Relaxed crystal structures

Bi23MoSe30S6 (Cm), relaxed in r2SCAN+rVV10:
{"group": "Cm", "cell": {"a": 21.012, "b": 12.332, "c": 16.232, "beta": 123.71}, "sites": [["Mo", "2a", 0.495, 0, 0.3732], ["Bi", "4b", 0.4847, 0.331, 0.3661], ["Bi", "2a", 0.485, 0, 0.8662], ["Bi", "4b", 0.4853, 0.331, 0.8629], ["Bi", "2a", 0.5142, 0, 0.1321], ["Bi", "4b", 0.5155, 0.3357, 0.1294], ["Bi", "2a", 0.5158, 0, 0.6285], ["Bi", "4b", 0.5122, 0.3291, 0.6258], ["Bi", "2a", 0.1771, 0, 0.8782], ["Bi", "4b", 0.1792, 0.3328, 0.8788], ["Bi", "2a", 0.1725, 0, 0.3835], ["Bi", "4b", 0.1692, 0.3341, 0.3825], ["Bi", "2a", 0.8178, 0, 0.6249], ["Bi", "4b", 0.8203, 0.3339, 0.6251], ["Bi", "2a", 0.8264, 0, 0.1193], ["Bi", "4b", 0.8281, 0.3379, 0.1264], ["Se", "2a", 0.0357, 0, 0.0275], ["Se", "4b", 0.0317, 0.3331, 0.0215], ["Se", "2a", -0.0301, 0, 0.4824], ["Se", "4b", -0.0284, 0.3456, 0.4756], ["Se", "2a", 0.3344, 0, 0.9949], ["Se", "4b", 0.3369, 0.3341, 0.9977], ["Se", "2a", 0.3312, 0, 0.5057], ["Se", "4b", 0.3288, 0.3362, 0.5059], ["Se", "2a", 0.65, 0, 0.4985], ["Se", "4b", 0.662, 0.3343, 0.5076], ["Se", "2a", 0.6672, 0, -0.0034], ["Se", "4b", 0.6683, 0.3345, -0.0008], ["Se", "2a", 0.3461, 0, 0.2633], ["Se", "4b", 0.3304, 0.3324, 0.2518], ["Se", "2a", 0.3328, 0, 0.7656], ["Se", "4b", 0.3338, 0.3319, 0.7667], ["Se", "2a", 0.6684, 0, 0.2534], ["Se", "4b", 0.6694, 0.3319, 0.2541], ["Se", "2a", 0.6682, 0, 0.7391], ["Se", "4b", 0.6641, 0.3337, 0.736], ["S", "2a", -0.0094, 0, 0.7428], ["S", "4b", -0.0021, 0.3321, 0.7515], ["S", "2a", -0.0012, 0, 0.2518], ["S", "4b", -0.001, 0.3534, 0.267]]}

Bi4Se5S (C2/m), relaxed in r2SCAN+rVV10:
{"group": "C2/m", "cell": {"a": 21.282, "b": 4.127, "c": 16.309, "beta": 124.24}, "sites": [["Bi", "4i", 0.4856, 0, 0.1186], ["Bi", "4i", 0.4879, 0, 0.6188], ["Bi", "4i", 0.1776, 0, 0.625], ["Bi", "4i", 0.1723, 0, 0.1328], ["Se", "4i", 0.0326, 0, 0.7706], ["Se", "4i", 0.3355, 0, 0.7425], ["Se", "4i", 0.3304, 0, 0.2541], ["Se", "4i", 0.3323, 0, -0.0023], ["Se", "4i", 0.3366, 0, 0.5159], ["S", "2a", 0, 0, 0], ["S", "2c", 0, 0, 0.5]]}

Bi23MoSe30S6 (Cm), relaxed in r2SCAN+rVV10:
{"group": "Cm", "cell": {"a": 21.254, "b": 12.339, "c": 16.352, "beta": 124.49}, "sites": [["Mo", "2a", 0.1655, 0, 0.133], ["Bi", "4b", 0.1722, 0.3315, 0.135], ["Bi", "2a", 0.8294, 0, 0.8664], ["Bi", "4b", 0.8273, 0.3334, 0.8674], ["Bi", "2a", 0.1776, 0, 0.6245], ["Bi", "4b", 0.178, 0.3324, 0.6239], ["Bi", "2a", 0.8217, 0, 0.3776], ["Bi", "4b", 0.8212, 0.3365, 0.3727], ["Bi", "2a", 0.4856, 0, 0.1157], ["Bi", "4b", 0.4867, 0.3325, 0.1169], ["Bi", "2a", 0.5167, 0, 0.8798], ["Bi", "4b", 0.5172, 0.3342, 0.8814], ["Bi", "2a", 0.4888, 0, 0.616], ["Bi", "4b", 0.4862, 0.3332, 0.6164], ["Bi", "2a", 0.5086, 0, 0.3765], ["Bi", "4b", 0.5116, 0.3339, 0.3785], ["Se", "2a", 0.0359, 0, 0.7752], ["Se", "4b", 0.0391, 0.3307, 0.7796], ["Se", "2a", 0.9696, 0, 0.2342], ["Se", "4b", 0.9695, 0.3326, 0.233], ["Se", "2a", 0.3364, 0, 0.7445], ["Se", "4b", 0.3362, 0.3307, 0.742], ["Se", "2a", 0.6637, 0, 0.2596], ["Se", "4b", 0.6636, 0.3497, 0.2479], ["Se", "2a", 0.3159, 0, 0.2445], ["Se", "4b", 0.3305, 0.3325, 0.2568], ["Se", "2a", 0.6741, 0, 0.75], ["Se", "4b", 0.669, 0.3333, 0.7448], ["Se", "2a", 0.3313, 0, 0.9977], ["Se", "4b", 0.3327, 0.3363, 0.9967], ["Se", "2a", 0.6704, 0, 0.0075], ["Se", "4b", 0.6693, 0.3501, 0.0197], ["Se", "2a", 0.3383, 0, 0.5188], ["Se", "4b", 0.3349, 0.3328, 0.5156], ["Se", "2a", 0.6604, 0, 0.4815], ["Se", "4b", 0.6643, 0.3332, 0.484], ["S", "2a", 0.0167, 0, 0.0204], ["S", "4b", -0.0002, 0.3335, 0.0044], ["S", "2a", -0.0006, 0, 0.504], ["S", "4b", -0.0013, 0.3355, 0.504]]}

CaBi30TcSe40S8 (P1), relaxed in r2SCAN+rVV10:
{"group": "P1", "cell": {"a": 13.708, "b": 13.79, "c": 14.737, "alpha": 79.77, "beta": 102.26, "gamma": 65.23}, "sites": [["Tc", "1a", 0.2727, 0.7413, 0.3234], ["Ca", "1a", 0.9357, 0.9022, 0.1558], ["Bi", "1a", 0.5326, 0.6123, 0.212], ["Bi", "1a", 0.7814, 0.4872, 0.0868], ["Bi", "1a", 0.0347, 0.3614, 0.9634], ["Bi", "1a", 0.2811, 0.2374, 0.8343], ["Bi", "1a", 0.5281, 0.115, 0.7057], ["Bi", "1a", 0.7795, 0.9893, 0.5799], ["Bi", "1a", 0.0316, 0.8603, 0.459], ["Bi", "1a", 0.7218, 0.2574, 0.6699], ["Bi", "1a", 0.9717, 0.1323, 0.5453], ["Bi", "1a", 0.2204, 0.0068, 0.4173], ["Bi", "1a", 0.4724, 0.8778, 0.2973], ["Bi", "1a", 0.725, 0.7614, 0.1662], ["Bi", "1a", 0.9669, 0.6401, 0.0487], ["Bi", "1a", 0.2221, 0.5058, 0.9242], ["Bi", "1a", 0.4707, 0.3837, 0.795], ["Bi", "1a", 0.4241, 0.1473, 0.3935], ["Bi", "1a", 0.6765, 0.019, 0.2708], ["Bi", "1a", 0.1764, 0.773, 0.023], ["Bi", "1a", 0.4255, 0.6467, 0.8968], ["Bi", "1a", 0.6772, 0.5214, 0.7732], ["Bi", "1a", 0.9261, 0.3967, 0.6486], ["Bi", "1a", 0.1747, 0.2713, 0.5197], ["Bi", "1a", 0.5796, 0.8316, 0.6115], ["Bi", "1a", 0.8336, 0.7087, 0.4869], ["Bi", "1a", 0.0817, 0.5855, 0.3611], ["Bi", "1a", 0.3272, 0.4643, 0.2379], ["Bi", "1a", 0.5804, 0.3353, 0.1174], ["Bi", "1a", 0.8282, 0.211, 0.989], ["Bi", "1a", 0.0818, 0.0848, 0.8651], ["Bi", "1a", 0.331, 0.96, 0.7394], ["Se", "1a", 0.0171, 0.0029, 0.0152], ["Se", "1a", 0.2793, 0.8777, 0.9032], ["Se", "1a", 0.5276, 0.753, 0.7755], ["Se", "1a", 0.7788, 0.6281, 0.6511], ["Se", "1a", 0.0347, 0.5071, 0.5276], ["Se", "1a", 0.2764, 0.3798, 0.4014], ["Se", "1a", 0.527, 0.2602, 0.2809], ["Se", "1a", 0.7714, 0.1298, 0.1481], ["Se", "1a", 0.3984, 0.7808, 0.446], ["Se", "1a", 0.6666, 0.6629, 0.343], ["Se", "1a", 0.9194, 0.5365, 0.2173], ["Se", "1a", 0.1789, 0.406, 0.0903], ["Se", "1a", 0.4224, 0.2875, 0.9623], ["Se", "1a", 0.6686, 0.1621, 0.8356], ["Se", "1a", 0.9187, 0.0369, 0.7113], ["Se", "1a", 0.171, 0.9133, 0.5859], ["Se", "1a", 0.584, 0.2108, 0.5405], ["Se", "1a", 0.8363, 0.0835, 0.4149], ["Se", "1a", 0.102, 0.9356, 0.2914], ["Se", "1a", 0.3245, 0.826, 0.1833], ["Se", "1a", 0.5837, 0.7072, 0.0454], ["Se", "1a", 0.8387, 0.5838, 0.9231], ["Se", "1a", 0.084, 0.4577, 0.7948], ["Se", "1a", 0.3333, 0.3349, 0.6663], ["Se", "1a", 0.2872, 0.11, 0.2649], ["Se", "1a", 0.5356, 0.9827, 0.1422], ["Se", "1a", 0.7918, 0.8523, 0.0213], ["Se", "1a", 0.0382, 0.7329, 0.8958], ["Se", "1a", 0.2886, 0.6097, 0.7668], ["Se", "1a", 0.5406, 0.4861, 0.6418], ["Se", "1a", 0.79, 0.3594, 0.5168], ["Se", "1a", 0.037, 0.2336, 0.3895], ["Se", "1a", 0.7086, 0.8885, 0.7291], ["Se", "1a", 0.965, 0.7651, 0.6097], ["Se", "1a", 0.2206, 0.6521, 0.464], ["Se", "1a", 0.4375, 0.5438, 0.3572], ["Se", "1a", 0.7122, 0.3912, 0.2397], ["Se", "1a", 0.9622, 0.262, 0.1119], ["Se", "1a", 0.2153, 0.1375, 0.9867], ["Se", "1a", 0.4639, 0.015, 0.8589], ["S", "1a", 0.1428, 0.6995, 0.2003], ["S", "1a", 0.3739, 0.5664, 0.0612], ["S", "1a", 0.6254, 0.4404, 0.936], ["S", "1a", 0.8762, 0.3159, 0.8101], ["S", "1a", 0.1253, 0.1908, 0.6852], ["S", "1a", 0.37, 0.0646, 0.5571], ["S", "1a", 0.6217, 0.9413, 0.4333], ["S", "1a", 0.8717, 0.8194, 0.3124]]}

PbBi30TcSe40S8 (P1), relaxed in r2SCAN+rVV10:
{"group": "P1", "cell": {"a": 13.727, "b": 13.821, "c": 14.735, "alpha": 79.82, "beta": 102.27, "gamma": 65.18}, "sites": [["Tc", "1a", 0.273, 0.7418, 0.3239], ["Pb", "1a", 0.9222, 0.9005, 0.1441], ["Bi", "1a", 0.5309, 0.6121, 0.2113], ["Bi", "1a", 0.7803, 0.4869, 0.0862], ["Bi", "1a", 0.0344, 0.3613, 0.9619], ["Bi", "1a", 0.2805, 0.2386, 0.833], ["Bi", "1a", 0.5288, 0.115, 0.7062], ["Bi", "1a", 0.7805, 0.9885, 0.5807], ["Bi", "1a", 0.0318, 0.8611, 0.4575], ["Bi", "1a", 0.7225, 0.2567, 0.6705], ["Bi", "1a", 0.9729, 0.1312, 0.5453], ["Bi", "1a", 0.2236, 0.0022, 0.4194], ["Bi", "1a", 0.4716, 0.8787, 0.2974], ["Bi", "1a", 0.7218, 0.7581, 0.1688], ["Bi", "1a", 0.9693, 0.6347, 0.0491], ["Bi", "1a", 0.2214, 0.507, 0.9226], ["Bi", "1a", 0.4715, 0.3832, 0.7951], ["Bi", "1a", 0.4247, 0.1473, 0.3942], ["Bi", "1a", 0.6755, 0.0194, 0.272], ["Bi", "1a", 0.1766, 0.7731, 0.0227], ["Bi", "1a", 0.4254, 0.6462, 0.8964], ["Bi", "1a", 0.6773, 0.5211, 0.7727], ["Bi", "1a", 0.9255, 0.3966, 0.6475], ["Bi", "1a", 0.1752, 0.2702, 0.5197], ["Bi", "1a", 0.5802, 0.8314, 0.6123], ["Bi", "1a", 0.8344, 0.7086, 0.4866], ["Bi", "1a", 0.082, 0.5854, 0.361], ["Bi", "1a", 0.3273, 0.465, 0.2383], ["Bi", "1a", 0.5801, 0.3347, 0.1168], ["Bi", "1a", 0.83, 0.21, 0.9904], ["Bi", "1a", 0.0818, 0.0848, 0.8651], ["Bi", "1a", 0.3316, 0.9602, 0.7397], ["Se", "1a", 0.0264, 0.0075, 0.0227], ["Se", "1a", 0.2775, 0.8789, 0.9021], ["Se", "1a", 0.5265, 0.7536, 0.7754], ["Se", "1a", 0.776, 0.6276, 0.6505], ["Se", "1a", 0.0345, 0.5076, 0.5265], ["Se", "1a", 0.276, 0.3806, 0.4001], ["Se", "1a", 0.527, 0.2589, 0.28], ["Se", "1a", 0.7736, 0.1331, 0.1515], ["Se", "1a", 0.4017, 0.7775, 0.4469], ["Se", "1a", 0.6674, 0.6626, 0.3412], ["Se", "1a", 0.9183, 0.5361, 0.2172], ["Se", "1a", 0.1764, 0.4083, 0.0897], ["Se", "1a", 0.4206, 0.2887, 0.962], ["Se", "1a", 0.67, 0.1625, 0.8369], ["Se", "1a", 0.9191, 0.0368, 0.712], ["Se", "1a", 0.1707, 0.9118, 0.5872], ["Se", "1a", 0.5847, 0.21, 0.5413], ["Se", "1a", 0.8363, 0.0832, 0.4155], ["Se", "1a", 0.1044, 0.9358, 0.2928], ["Se", "1a", 0.3245, 0.8262, 0.1835], ["Se", "1a", 0.5817, 0.7084, 0.0449], ["Se", "1a", 0.8385, 0.5834, 0.9225], ["Se", "1a", 0.0834, 0.459, 0.7939], ["Se", "1a", 0.335, 0.3347, 0.6656], ["Se", "1a", 0.2881, 0.1081, 0.2664], ["Se", "1a", 0.5357, 0.9823, 0.1428], ["Se", "1a", 0.7845, 0.8495, 0.0146], ["Se", "1a", 0.0371, 0.7335, 0.8966], ["Se", "1a", 0.2884, 0.6088, 0.7664], ["Se", "1a", 0.5407, 0.4851, 0.642], ["Se", "1a", 0.7902, 0.3582, 0.5167], ["Se", "1a", 0.0397, 0.2293, 0.3902], ["Se", "1a", 0.7093, 0.8881, 0.7296], ["Se", "1a", 0.9652, 0.7654, 0.6089], ["Se", "1a", 0.2203, 0.6526, 0.4634], ["Se", "1a", 0.4385, 0.5435, 0.3575], ["Se", "1a", 0.7107, 0.3923, 0.2388], ["Se", "1a", 0.9621, 0.2646, 0.112], ["Se", "1a", 0.2157, 0.1392, 0.9852], ["Se", "1a", 0.4631, 0.0161, 0.8592], ["S", "1a", 0.1458, 0.697, 0.2003], ["S", "1a", 0.3719, 0.5692, 0.06], ["S", "1a", 0.6235, 0.4422, 0.9361], ["S", "1a", 0.8757, 0.3173, 0.8093], ["S", "1a", 0.1249, 0.1929, 0.683], ["S", "1a", 0.3726, 0.0671, 0.5596], ["S", "1a", 0.6212, 0.9421, 0.4337], ["S", "1a", 0.869, 0.817, 0.3156]]}

Bi30MoSbSe40S8 (P1), relaxed in r2SCAN+rVV10:
{"group": "P1", "cell": {"a": 13.705, "b": 13.826, "c": 14.756, "alpha": 79.69, "beta": 102.19, "gamma": 65.18}, "sites": [["Mo", "1a", 0.2687, 0.7433, 0.3224], ["Sb", "1a", 0.9291, 0.8928, 0.1502], ["Bi", "1a", 0.5264, 0.6157, 0.2083], ["Bi", "1a", 0.78, 0.4884, 0.0849], ["Bi", "1a", 0.0317, 0.3613, 0.9598], ["Bi", "1a", 0.281, 0.238, 0.8335], ["Bi", "1a", 0.5298, 0.1131, 0.7067], ["Bi", "1a", 0.7805, 0.9883, 0.5808], ["Bi", "1a", 0.0329, 0.8632, 0.4562], ["Bi", "1a", 0.7225, 0.256, 0.6702], ["Bi", "1a", 0.972, 0.1321, 0.5439], ["Bi", "1a", 0.225, 0.0011, 0.42], ["Bi", "1a", 0.4672, 0.8811, 0.2964], ["Bi", "1a", 0.7205, 0.7564, 0.1715], ["Bi", "1a", 0.9775, 0.6261, 0.0509], ["Bi", "1a", 0.2227, 0.5064, 0.9209], ["Bi", "1a", 0.472, 0.3815, 0.7954], ["Bi", "1a", 0.4265, 0.1451, 0.3964], ["Bi", "1a", 0.675, 0.0196, 0.2685], ["Bi", "1a", 0.1756, 0.7733, 0.0203], ["Bi", "1a", 0.4262, 0.6454, 0.8965], ["Bi", "1a", 0.6758, 0.5206, 0.7719], ["Bi", "1a", 0.9262, 0.3951, 0.6476], ["Bi", "1a", 0.1745, 0.2701, 0.5199], ["Bi", "1a", 0.5787, 0.8328, 0.6107], ["Bi", "1a", 0.8346, 0.7078, 0.4895], ["Bi", "1a", 0.0838, 0.5842, 0.3649], ["Bi", "1a", 0.3317, 0.4607, 0.2406], ["Bi", "1a", 0.5827, 0.3343, 0.1172], ["Bi", "1a", 0.83, 0.2073, 0.9907], ["Bi", "1a", 0.0805, 0.0842, 0.866], ["Bi", "1a", 0.3317, 0.96, 0.7398], ["Se", "1a", 0.0241, 0.0043, 0.0252], ["Se", "1a", 0.2748, 0.8794, 0.9013], ["Se", "1a", 0.5248, 0.7534, 0.7738], ["Se", "1a", 0.7762, 0.6283, 0.6488], ["Se", "1a", 0.0329, 0.506, 0.5282], ["Se", "1a", 0.2771, 0.3796, 0.4014], ["Se", "1a", 0.5278, 0.2598, 0.2807], ["Se", "1a", 0.774, 0.1288, 0.1503], ["Se", "1a", 0.4061, 0.782, 0.4486], ["Se", "1a", 0.669, 0.6642, 0.3371], ["Se", "1a", 0.9189, 0.5361, 0.2162], ["Se", "1a", 0.1733, 0.408, 0.0896], ["Se", "1a", 0.4213, 0.2872, 0.9628], ["Se", "1a", 0.6703, 0.1621, 0.8367], ["Se", "1a", 0.9191, 0.0373, 0.712], ["Se", "1a", 0.171, 0.912, 0.5872], ["Se", "1a", 0.5841, 0.2097, 0.5417], ["Se", "1a", 0.8346, 0.0847, 0.4154], ["Se", "1a", 0.099, 0.9429, 0.2927], ["Se", "1a", 0.3241, 0.8289, 0.1791], ["Se", "1a", 0.582, 0.7113, 0.0424], ["Se", "1a", 0.8372, 0.5878, 0.9218], ["Se", "1a", 0.0844, 0.459, 0.7935], ["Se", "1a", 0.3347, 0.334, 0.6671], ["Se", "1a", 0.2883, 0.1094, 0.2665], ["Se", "1a", 0.5375, 0.9834, 0.14], ["Se", "1a", 0.8007, 0.8575, 0.024], ["Se", "1a", 0.0383, 0.7316, 0.8951], ["Se", "1a", 0.2881, 0.6082, 0.7671], ["Se", "1a", 0.5392, 0.4852, 0.642], ["Se", "1a", 0.7894, 0.3591, 0.5166], ["Se", "1a", 0.0381, 0.2326, 0.3906], ["Se", "1a", 0.7094, 0.8882, 0.7301], ["Se", "1a", 0.9649, 0.7656, 0.6083], ["Se", "1a", 0.2186, 0.6521, 0.4672], ["Se", "1a", 0.44, 0.5418, 0.3553], ["Se", "1a", 0.7107, 0.3935, 0.2372], ["Se", "1a", 0.9608, 0.2653, 0.1104], ["Se", "1a", 0.2129, 0.1404, 0.986], ["Se", "1a", 0.4638, 0.0146, 0.8601], ["S", "1a", 0.1303, 0.7074, 0.1971], ["S", "1a", 0.3726, 0.5692, 0.0601], ["S", "1a", 0.6229, 0.4432, 0.9353], ["S", "1a", 0.8741, 0.3173, 0.8093], ["S", "1a", 0.1244, 0.1918, 0.6847], ["S", "1a", 0.3738, 0.0662, 0.5608], ["S", "1a", 0.6217, 0.9419, 0.4342], ["S", "1a", 0.873, 0.8203, 0.3066]]}
